Relaxed structures: amorphous Sc0.6Si0.4O1.46N0.16 on GaN

The learned potential PET-MAD made the insulator by melting and quenching. DFT then relaxed each cell, the stacks only partly.

A periodic stack with two interfaces, and hydrogen caps where the channel is cut (Ga120H18N129O72Sc27Si18), relaxed in r2SCAN:
384
Lattice="9.5674 5.5237 0 -9.5674 5.5237 0 0 0 46.5517" pbc="T T T"
Ga -0.012 0.071 0.017
Ga -4.778 2.765 0.034
Ga -6.419 5.48 0.019
Ga 4.795 2.788 0.119
Ga 3.194 5.527 0.084
Ga -0.036 5.569 0.102
N -3.193 1.864 0.642
N -4.784 4.614 0.613
N 1.58 4.617 0.637
N -1.652 4.678 0.645
N 7.941 4.668 0.617
N -6.383 7.347 0.614
N -3.12 7.401 0.612
N 1.547 10.091 0.629
N -0.013 1.903 0.687
N 4.792 4.614 0.699
N 0.012 7.411 0.665
N 3.2 7.39 0.682
Ga -3.185 1.841 2.582
Ga 3.181 1.838 2.587
Ga -0.005 1.853 2.598
Ga -4.779 4.604 2.586
Ga -1.609 4.608 2.588
Ga 1.594 4.598 2.595
Ga 4.793 4.611 2.621
Ga 7.964 4.616 2.573
Ga -3.167 7.363 2.58
Ga 0.002 7.379 2.608
Ga 3.189 7.374 2.613
Ga 1.582 10.118 2.584
N 0 0 3.237
N -4.784 2.762 3.237
N -1.595 2.762 3.237
N 1.595 2.762 3.237
N 4.784 2.762 3.237
N -6.378 5.524 3.237
N -3.189 5.524 3.237
N 0 5.524 3.237
N 3.189 5.524 3.237
N 6.378 5.524 3.237
N -1.595 8.286 3.237
N 1.595 8.286 3.237
Ga 0 0 5.194
Ga -4.784 2.762 5.194
Ga -1.595 2.762 5.194
Ga 1.595 2.762 5.194
Ga 4.784 2.762 5.194
Ga -6.378 5.524 5.194
Ga -3.189 5.524 5.194
Ga 0 5.524 5.194
Ga 3.189 5.524 5.194
Ga 6.378 5.524 5.194
Ga -1.595 8.286 5.194
Ga 1.595 8.286 5.194
N -3.189 1.841 5.835
N 0 1.841 5.835
N 3.189 1.841 5.835
N -7.973 4.603 5.835
N -4.784 4.603 5.835
N -1.595 4.603 5.835
N 1.595 4.603 5.835
N 4.784 4.603 5.835
N 7.973 4.603 5.835
N -3.189 7.365 5.835
N 0 7.365 5.835
N 3.189 7.365 5.835
Ga -3.189 1.841 7.792
Ga 0 1.841 7.792
Ga 3.189 1.841 7.792
Ga -7.973 4.603 7.792
Ga -4.784 4.603 7.792
Ga -1.595 4.603 7.792
Ga 1.595 4.603 7.792
Ga 4.784 4.603 7.792
Ga 7.973 4.603 7.792
Ga -3.189 7.365 7.792
Ga 0 7.365 7.792
Ga 3.189 7.365 7.792
N 0 0 8.432
N -4.784 2.762 8.432
N -1.595 2.762 8.432
N 1.595 2.762 8.432
N 4.784 2.762 8.432
N -6.378 5.524 8.432
N -3.189 5.524 8.432
N 0 5.524 8.432
N 3.189 5.524 8.432
N 6.378 5.524 8.432
N -1.595 8.286 8.432
N 1.595 8.286 8.432
Ga 0 0 10.389
Ga -4.784 2.762 10.389
Ga -1.595 2.762 10.389
Ga 1.595 2.762 10.389
Ga 4.784 2.762 10.389
Ga -6.378 5.524 10.389
Ga -3.189 5.524 10.389
Ga 0 5.524 10.389
Ga 3.189 5.524 10.389
Ga 6.378 5.524 10.389
Ga -1.595 8.286 10.389
Ga 1.595 8.286 10.389
N -3.189 1.841 11.029
N 0 1.841 11.029
N 3.189 1.841 11.029
N -7.973 4.603 11.029
N -4.784 4.603 11.029
N -1.595 4.603 11.029
N 1.595 4.603 11.029
N 4.784 4.603 11.029
N 7.973 4.603 11.029
N -3.189 7.365 11.029
N 0 7.365 11.029
N 3.189 7.365 11.029
H -3.189 1.841 12.049
H 0 1.841 12.049
H 3.189 1.841 12.049
H -7.973 4.603 12.049
H -1.595 4.603 12.049
H 4.784 4.603 12.049
H -3.189 7.365 12.049
H 0 7.365 12.049
H 3.189 7.365 12.049
H -3.189 1.841 16.009
H 0 1.841 16.009
H 3.189 1.841 16.009
H -7.973 4.603 16.009
H -1.595 4.603 16.009
H 4.784 4.603 16.009
H -3.189 7.365 16.009
H 0 7.365 16.009
H 3.189 7.365 16.009
N -3.189 1.841 17.029
N 0 1.841 17.029
N 3.189 1.841 17.029
N -7.973 4.603 17.029
N -4.784 4.603 17.029
N -1.595 4.603 17.029
N 1.595 4.603 17.029
N 4.784 4.603 17.029
N 7.973 4.603 17.029
N -3.189 7.365 17.029
N 0 7.365 17.029
N 3.189 7.365 17.029
Ga 0 0 17.669
Ga -4.784 2.762 17.669
Ga -1.595 2.762 17.669
Ga 1.595 2.762 17.669
Ga 4.784 2.762 17.669
Ga -6.378 5.524 17.669
Ga -3.189 5.524 17.669
Ga 0 5.524 17.669
Ga 3.189 5.524 17.669
Ga 6.378 5.524 17.669
Ga -1.595 8.286 17.669
Ga 1.595 8.286 17.669
N 0 0 19.626
N -4.784 2.762 19.626
N -1.595 2.762 19.626
N 1.595 2.762 19.626
N 4.784 2.762 19.626
N -6.378 5.524 19.626
N -3.189 5.524 19.626
N 0 5.524 19.626
N 3.189 5.524 19.626
N 6.378 5.524 19.626
N -1.595 8.286 19.626
N 1.595 8.286 19.626
Ga -3.189 1.841 20.266
Ga 0 1.841 20.266
Ga 3.189 1.841 20.266
Ga -7.973 4.603 20.266
Ga -4.784 4.603 20.266
Ga -1.595 4.603 20.266
Ga 1.595 4.603 20.266
Ga 4.784 4.603 20.266
Ga 7.973 4.603 20.266
Ga -3.189 7.365 20.266
Ga 0 7.365 20.266
Ga 3.189 7.365 20.266
N -3.189 1.841 22.223
N 0 1.841 22.223
N 3.189 1.841 22.223
N -7.973 4.603 22.223
N -4.784 4.603 22.223
N -1.595 4.603 22.223
N 1.595 4.603 22.223
N 4.784 4.603 22.223
N 7.973 4.603 22.223
N -3.189 7.365 22.223
N 0 7.365 22.223
N 3.189 7.365 22.223
Ga 0 0 22.863
Ga -4.784 2.762 22.863
Ga -1.595 2.762 22.863
Ga 1.595 2.762 22.863
Ga 4.784 2.762 22.863
Ga -6.378 5.524 22.863
Ga -3.189 5.524 22.863
Ga 0 5.524 22.863
Ga 3.189 5.524 22.863
Ga 6.378 5.524 22.863
Ga -1.595 8.286 22.863
Ga 1.595 8.286 22.863
N 0 0 24.82
N -4.784 2.762 24.82
N -1.595 2.762 24.82
N 1.595 2.762 24.82
N 4.784 2.762 24.82
N -6.378 5.524 24.82
N -3.189 5.524 24.82
N 0 5.524 24.82
N 3.189 5.524 24.82
N 6.378 5.524 24.82
N -1.595 8.286 24.82
N 1.595 8.286 24.82
Ga -7.96 4.6 25.415
Ga 0.002 7.38 25.441
Ga 6.37 7.355 25.433
Ga 0.015 1.84 25.467
Ga 3.17 1.852 25.515
Ga -4.783 4.593 25.476
Ga -1.599 4.609 25.46
Ga 1.598 4.59 25.5
Ga 4.779 4.588 25.493
Ga -3.198 7.367 25.467
Ga 3.196 7.353 25.466
Ga -1.586 10.131 25.451
N -7.896 4.574 27.302
N 6.365 7.304 27.35
N 0.001 1.818 27.413
N -4.759 4.55 27.436
N -1.598 4.602 27.439
N 3.218 7.293 27.412
N -3.202 7.354 27.414
N 0.009 7.419 27.379
N -1.547 10.128 27.391
N 3.11 1.867 27.489
N 4.783 4.528 27.467
N 1.574 4.581 27.466
Ga -1.611 2.719 27.915
Ga -9.473 5.485 27.988
Ga -6.367 5.52 28.049
Ga 6.399 5.457 28.021
Ga -0.002 5.578 27.986
Ga -1.6 8.302 28.005
Ga 1.651 8.283 27.975
Ga -3.197 5.513 28.058
Ga 3.196 5.469 28.111
Ga -4.817 8.209 28.14
Ga 4.799 8.214 28.059
Ga 1.472 2.764 28.279
O -1.894 2.491 29.73
O -8.885 5.373 29.701
O -0.021 6.024 29.771
O 2.114 8.553 29.757
N 6.49 5.418 29.937
O -3.348 5.771 29.925
O 5.044 7.712 29.89
O -1.813 8.422 29.863
O 3.109 5.363 29.97
N -6.213 5.464 29.955
O -4.927 7.874 30.022
O 0.87 3.075 30.083
Si -7.625 4.585 30.374
Si 6.462 7.07 30.427
Si -4.839 6.269 30.558
Si -2.255 9.702 30.82
Sc 1.26 4.974 30.92
Sc -1.479 6.52 31.045
Sc 3.329 7.417 31.298
Sc -0.762 2.792 31.425
Sc 4.475 4.357 31.363
O -1.018 10.323 31.637
O -2.509 1.779 31.904
O 1.47 9.751 31.875
O -0.621 4.675 31.953
O -3.28 9.152 31.958
O -5.722 3.554 32.115
O -4.608 6.026 32.162
O 1.874 6.226 32.285
O 4.544 6.158 32.369
N -0.719 7.769 32.447
Si 0.022 9.328 32.448
O 3.407 3.501 32.671
Si -4.94 4.484 33.187
Sc 6.092 6.973 33.775
Sc -5.464 7.521 33.85
N -3.819 3.539 33.947
Sc 2.944 5.756 34.031
Sc -0.15 6.313 34.02
Sc -2.257 8.966 33.952
O 0.005 9.883 33.958
O -5.867 5.478 34.163
O -3.661 7.67 34.567
O -1.755 1.992 34.691
O 6.915 5.142 34.675
O 1.512 7.096 34.757
O 2.102 4.293 35.035
O -1.371 5.287 35.176
O 4.527 6.242 35.183
O -1.054 7.844 35.283
Sc 0.714 8.808 35.424
Sc -2.479 3.694 35.557
O 3.385 2.147 35.81
Sc -2.605 6.685 36.087
Sc -5.761 5.559 36.2
Sc 7.955 6.165 36.17
Si 2.692 3.576 36.368
O -3.912 5.126 36.356
O 2.404 9.568 36.364
Si 4.662 5.926 36.794
O 0.082 10.423 36.94
N -1.752 2.497 37.336
N 3.628 4.684 37.309
O 6.228 5.829 37.306
O 1.585 3.198 37.524
O 4.333 7.388 37.529
Si 1.507 10.1 37.649
O -7.028 5.842 38.028
O -2.759 7 37.993
Sc -3.261 2.011 38.595
Sc -0.145 2.834 38.591
O 1.591 8.975 38.783
Sc 2.598 4.235 39.133
Sc 3.278 7.928 39.066
O -4.858 3.749 39.529
Si -7.25 6.546 39.512
O 0.766 1.288 39.622
O 3.234 2.354 39.647
Si -2.712 7.063 39.573
O 0.715 4.37 39.795
O -1.668 2.577 40.008
O -1.315 6.552 40.141
O 4.952 6.704 40.079
O -3.262 8.488 40.108
O -3.985 6.11 40.37
O 2.474 6.444 40.379
O -6.548 5.518 40.602
Si -5.025 4.876 40.653
Sc 0.309 5.978 40.953
Si 3.937 6.039 41.103
Sc -4.849 8.081 41.062
O 3.946 4.432 41.153
Si -1.364 2.75 41.542
O -4.926 4.268 42.207
O -1.333 4.299 42.16
O -0.088 2.079 42.424
O -2.678 2.16 42.35
O 4.102 6.716 42.609
N 0.068 7.614 42.568
O -1.409 10.174 42.642
O -3.512 7.676 42.703
O 1.287 5.38 42.834
O -5.913 6.952 43.005
O 1.227 9.985 42.968
Si -0.206 9.165 43.118
Sc -3.067 3.907 43.382
Sc 3.043 9.177 43.505
Sc -7.899 6.478 43.597
Sc -1.59 1.102 43.738
Sc 0.153 3.87 43.705
Si 0.803 6.673 43.734
Sc -2.907 9.318 43.676
Si -4.51 7.005 43.805
Si 4.626 6.46 44.141
N 6.14 5.714 44.526
O -3.748 5.708 44.56
O 4.679 8.104 44.649
O 1.522 2.716 44.683
N -1.672 3.077 44.668
O 1.742 7.766 44.655
O -1.187 8.785 44.666
O 0.014 0.416 44.776
O -6.623 5.159 44.767
O -0.076 5.747 44.817
O 3.451 5.637 44.853
O -4.466 8.275 44.861
Ga -1.603 2.83 46.507
Ga 1.576 2.768 46.528
Ga -3.234 5.585 46.483
Ga 6.329 5.565 46.488
Ga 1.613 8.237 46.53
Ga -1.509 8.37 46.514

A periodic stack with two interfaces, and hydrogen caps where the channel is cut (Ga120H18N129O72Sc27Si18), relaxed in r2SCAN:
384
Lattice="9.5674 5.5237 0 -9.5674 5.5237 0 0 0 45.8163" pbc="T T T"
Ga -3.217 5.457 0.035
Ga 6.362 5.479 0.031
Ga 3.107 5.576 0.042
Ga -0.04 10.998 -0.002
Ga 1.633 2.788 0.058
Ga -6.445 5.496 0.141
Ga -4.816 8.135 0.127
N -0.012 1.835 0.544
N -0.03 7.311 0.499
N 4.717 4.541 0.595
N -4.824 4.581 0.647
N -1.625 4.554 0.632
N 1.537 4.628 0.642
N 6.359 7.338 0.595
N -3.186 7.295 0.702
N 3.163 7.388 0.676
N -1.627 10.063 0.658
N 1.539 10.071 0.667
N -6.421 7.316 0.781
Ga -0.001 7.353 2.526
Ga -3.189 1.844 2.568
Ga -0.006 1.842 2.553
Ga -4.785 4.6 2.6
Ga -1.591 4.598 2.574
Ga 1.582 4.613 2.587
Ga 4.772 4.597 2.578
Ga -3.182 7.356 2.624
Ga 3.186 7.376 2.602
Ga -1.597 10.114 2.596
Ga 1.583 10.113 2.602
Ga 3.183 1.837 2.669
N 0 0 3.237
N -4.784 2.762 3.237
N -1.595 2.762 3.237
N 1.595 2.762 3.237
N 4.784 2.762 3.237
N -6.378 5.524 3.237
N -3.189 5.524 3.237
N 0 5.524 3.237
N 3.189 5.524 3.237
N 6.378 5.524 3.237
N -1.595 8.286 3.237
N 1.595 8.286 3.237
Ga 0 0 5.194
Ga -4.784 2.762 5.194
Ga -1.595 2.762 5.194
Ga 1.595 2.762 5.194
Ga 4.784 2.762 5.194
Ga -6.378 5.524 5.194
Ga -3.189 5.524 5.194
Ga 0 5.524 5.194
Ga 3.189 5.524 5.194
Ga 6.378 5.524 5.194
Ga -1.595 8.286 5.194
Ga 1.595 8.286 5.194
N -3.189 1.841 5.835
N 0 1.841 5.835
N 3.189 1.841 5.835
N -7.973 4.603 5.835
N -4.784 4.603 5.835
N -1.595 4.603 5.835
N 1.595 4.603 5.835
N 4.784 4.603 5.835
N 7.973 4.603 5.835
N -3.189 7.365 5.835
N 0 7.365 5.835
N 3.189 7.365 5.835
Ga -3.189 1.841 7.792
Ga 0 1.841 7.792
Ga 3.189 1.841 7.792
Ga -7.973 4.603 7.792
Ga -4.784 4.603 7.792
Ga -1.595 4.603 7.792
Ga 1.595 4.603 7.792
Ga 4.784 4.603 7.792
Ga 7.973 4.603 7.792
Ga -3.189 7.365 7.792
Ga 0 7.365 7.792
Ga 3.189 7.365 7.792
N 0 0 8.432
N -4.784 2.762 8.432
N -1.595 2.762 8.432
N 1.595 2.762 8.432
N 4.784 2.762 8.432
N -6.378 5.524 8.432
N -3.189 5.524 8.432
N 0 5.524 8.432
N 3.189 5.524 8.432
N 6.378 5.524 8.432
N -1.595 8.286 8.432
N 1.595 8.286 8.432
Ga 0 0 10.389
Ga -4.784 2.762 10.389
Ga -1.595 2.762 10.389
Ga 1.595 2.762 10.389
Ga 4.784 2.762 10.389
Ga -6.378 5.524 10.389
Ga -3.189 5.524 10.389
Ga 0 5.524 10.389
Ga 3.189 5.524 10.389
Ga 6.378 5.524 10.389
Ga -1.595 8.286 10.389
Ga 1.595 8.286 10.389
N -3.189 1.841 11.029
N 0 1.841 11.029
N 3.189 1.841 11.029
N -7.973 4.603 11.029
N -4.784 4.603 11.029
N -1.595 4.603 11.029
N 1.595 4.603 11.029
N 4.784 4.603 11.029
N 7.973 4.603 11.029
N -3.189 7.365 11.029
N 0 7.365 11.029
N 3.189 7.365 11.029
H -3.189 1.841 12.049
H 0 1.841 12.049
H 3.189 1.841 12.049
H -7.973 4.603 12.049
H -1.595 4.603 12.049
H 4.784 4.603 12.049
H -3.189 7.365 12.049
H 0 7.365 12.049
H 3.189 7.365 12.049
H -3.189 1.841 16.009
H 0 1.841 16.009
H 3.189 1.841 16.009
H -7.973 4.603 16.009
H -1.595 4.603 16.009
H 4.784 4.603 16.009
H -3.189 7.365 16.009
H 0 7.365 16.009
H 3.189 7.365 16.009
N -3.189 1.841 17.029
N 0 1.841 17.029
N 3.189 1.841 17.029
N -7.973 4.603 17.029
N -4.784 4.603 17.029
N -1.595 4.603 17.029
N 1.595 4.603 17.029
N 4.784 4.603 17.029
N 7.973 4.603 17.029
N -3.189 7.365 17.029
N 0 7.365 17.029
N 3.189 7.365 17.029
Ga 0 0 17.669
Ga -4.784 2.762 17.669
Ga -1.595 2.762 17.669
Ga 1.595 2.762 17.669
Ga 4.784 2.762 17.669
Ga -6.378 5.524 17.669
Ga -3.189 5.524 17.669
Ga 0 5.524 17.669
Ga 3.189 5.524 17.669
Ga 6.378 5.524 17.669
Ga -1.595 8.286 17.669
Ga 1.595 8.286 17.669
N 0 0 19.626
N -4.784 2.762 19.626
N -1.595 2.762 19.626
N 1.595 2.762 19.626
N 4.784 2.762 19.626
N -6.378 5.524 19.626
N -3.189 5.524 19.626
N 0 5.524 19.626
N 3.189 5.524 19.626
N 6.378 5.524 19.626
N -1.595 8.286 19.626
N 1.595 8.286 19.626
Ga -3.189 1.841 20.266
Ga 0 1.841 20.266
Ga 3.189 1.841 20.266
Ga -7.973 4.603 20.266
Ga -4.784 4.603 20.266
Ga -1.595 4.603 20.266
Ga 1.595 4.603 20.266
Ga 4.784 4.603 20.266
Ga 7.973 4.603 20.266
Ga -3.189 7.365 20.266
Ga 0 7.365 20.266
Ga 3.189 7.365 20.266
N -3.189 1.841 22.223
N 0 1.841 22.223
N 3.189 1.841 22.223
N -7.973 4.603 22.223
N -4.784 4.603 22.223
N -1.595 4.603 22.223
N 1.595 4.603 22.223
N 4.784 4.603 22.223
N 7.973 4.603 22.223
N -3.189 7.365 22.223
N 0 7.365 22.223
N 3.189 7.365 22.223
Ga 0 0 22.863
Ga -4.784 2.762 22.863
Ga -1.595 2.762 22.863
Ga 1.595 2.762 22.863
Ga 4.784 2.762 22.863
Ga -6.378 5.524 22.863
Ga -3.189 5.524 22.863
Ga 0 5.524 22.863
Ga 3.189 5.524 22.863
Ga 6.378 5.524 22.863
Ga -1.595 8.286 22.863
Ga 1.595 8.286 22.863
N 0 0 24.82
N -4.784 2.762 24.82
N -1.595 2.762 24.82
N 1.595 2.762 24.82
N 4.784 2.762 24.82
N -6.378 5.524 24.82
N -3.189 5.524 24.82
N 0 5.524 24.82
N 3.189 5.524 24.82
N 6.378 5.524 24.82
N -1.595 8.286 24.82
N 1.595 8.286 24.82
Ga -4.787 4.601 25.426
Ga -3.184 7.375 25.437
Ga 0.008 1.838 25.522
Ga 3.198 1.848 25.459
Ga -3.185 1.851 25.454
Ga -7.976 4.606 25.453
Ga -1.585 4.609 25.491
Ga 1.596 4.596 25.501
Ga 4.789 4.621 25.461
Ga 7.971 4.608 25.5
Ga 0.004 7.37 25.468
Ga 3.197 7.367 25.457
N -3.145 1.915 27.378
N -7.949 4.644 27.382
N -4.781 4.631 27.352
N 4.819 4.687 27.398
N -6.301 7.389 27.418
N -3.151 7.41 27.355
N 0.04 7.408 27.406
N 3.235 7.386 27.378
N 0.044 1.85 27.512
N 1.613 4.578 27.486
N 7.964 4.632 27.49
N -1.559 4.667 27.485
Ga -6.364 5.537 27.935
Ga -4.765 2.8 28.041
Ga 4.859 2.84 28.008
Ga -3.201 5.587 27.957
Ga 6.4 5.636 28.043
Ga 1.652 8.324 28.024
Ga -1.551 2.809 28.1
Ga 0.065 5.584 28.114
Ga 3.203 5.565 28.055
Ga -1.567 8.293 28.057
Ga 1.675 2.728 28.155
Ga 0.029 11.029 28.186
O -3.764 5.823 29.733
O 5.201 3.198 29.773
O 1.959 8.325 29.793
O 2.119 2.33 29.925
O -1.729 2.795 29.934
N -4.473 3.13 29.901
O 3.298 5.596 29.876
O 0.281 5.887 29.942
O -1.662 7.802 29.866
O 0.185 10.587 29.907
O -6.263 5.373 30.05
O 6.239 6.196 29.956
Si -3.123 2.246 30.546
Si -4.712 4.695 30.467
Sc 4.926 4.935 30.845
Si -0.662 6.883 30.816
Si -6.82 6.781 30.922
Sc -3.44 7.503 31.083
Sc 2.316 6.846 31.23
Sc 1.235 9.591 31.169
O -1.79 6.092 31.682
O 0.286 7.812 31.727
O -5.487 7.202 31.756
O 6.344 3.9 32.018
O -4.328 4.852 32.037
O -7.889 6.233 32.019
O -3.133 2.466 32.172
O 2.898 8.608 32.228
O 4.147 6.104 32.326
Sc -2.088 4.374 32.792
O 1.851 5.718 32.91
O -0.244 3.69 33.099
Sc 4.471 8.097 33.238
Sc 1.087 2.221 33.404
Si 6.007 3.621 33.566
Sc -4.985 6.04 33.578
O -3.537 7.481 33.623
O 4.429 4.028 33.798
Si 3.295 5.436 33.764
Sc 0.33 5.286 34.316
O -1.773 5.497 34.404
O -6.634 6.9 34.444
O -4.605 4.248 34.565
O 0.159 1.272 34.746
O -2.506 9.589 34.705
N 3.993 6.636 34.798
N 2.272 4.428 34.91
O 0.22 7.212 35.117
O 0.193 9.791 35.205
Sc -2.052 7.287 35.344
O 2.516 9.007 35.401
Sc -7.79 5.599 35.549
Sc 3.69 2.962 35.604
Si 1.017 8.472 35.699
Sc 8.333 5.54 35.761
O -4.202 7.432 36.289
Sc -5.126 3.699 36.391
O 0.173 4.543 36.438
Si 4.056 6.069 36.392
O 4.676 4.553 36.536
O -1.844 2.055 36.621
Si 1.799 4.613 36.571
O -6.314 5.359 37.019
O 2.161 3.052 37.078
O 5.086 7.214 37.1
O 0.617 0.555 37.186
N -1.685 8.022 37.235
Sc 0.029 2.632 37.264
N 2.578 5.953 37.296
O 7.06 5.369 37.429
O 1.024 8.551 37.38
Sc -3.455 9.044 37.612
Si 6.649 6.935 37.681
O -3.706 4.52 37.805
Sc -4.678 6.224 37.937
Si -0.4 8.179 38.255
Sc -7.849 5.047 38.531
Sc 2.125 6.996 39.049
O -4.22 7.855 39
O -0.283 3.282 39.115
O -0.339 9.631 39.091
O 0.179 7.027 39.221
O 3.039 8.867 39.188
N -2.829 1.961 39.257
Sc -2.325 3.891 39.531
O 5.002 5.528 39.629
O -6.026 5.753 39.665
O 2.801 3.728 39.928
O 0.683 0.601 40.072
Si -5.727 4.258 40.317
Si -0.527 10.573 40.433
Sc 1.148 2.636 40.481
Si 6.189 6.403 40.466
O -4.141 4.189 40.629
Si 3.758 4.899 40.562
Sc -5.05 7.717 40.798
O 2.849 6.253 40.891
N 7.518 5.458 41.008
O -6.449 3.852 41.73
N 4.622 4.067 41.727
O -1.79 4.2 41.665
O 5.465 7.213 41.722
O 0.024 9.646 41.669
O -3.472 7.003 41.788
O -6.7 7.103 41.932
O 0.429 3.028 42.195
Sc -3.522 3.533 42.579
Sc 3.388 7.411 42.738
Si -0.726 3.881 42.896
Sc -1.72 10.008 42.891
Sc 1.543 10.058 42.935
Si -3.337 7.046 43.365
Si -6.428 7.293 43.501
Sc 4.525 4.37 43.593
O -1.77 2.952 43.85
O -0.173 5.063 43.86
O -2.096 8.054 43.897
O 1.852 8.368 43.9
O -4.843 2.905 43.964
O 6.346 5.172 44.039
O -3.223 5.521 43.978
O 3.292 5.875 44.032
N -4.808 7.731 44.034
O -0.156 10.658 44.018
O -6.828 5.823 44.146
O 2.34 3.006 44.182
Ga -1.634 2.745 45.717
Ga -0.064 5.441 45.657
Ga 1.587 8.258 45.737
Ga -1.658 8.229 45.779
Ga 4.744 8.269 45.782
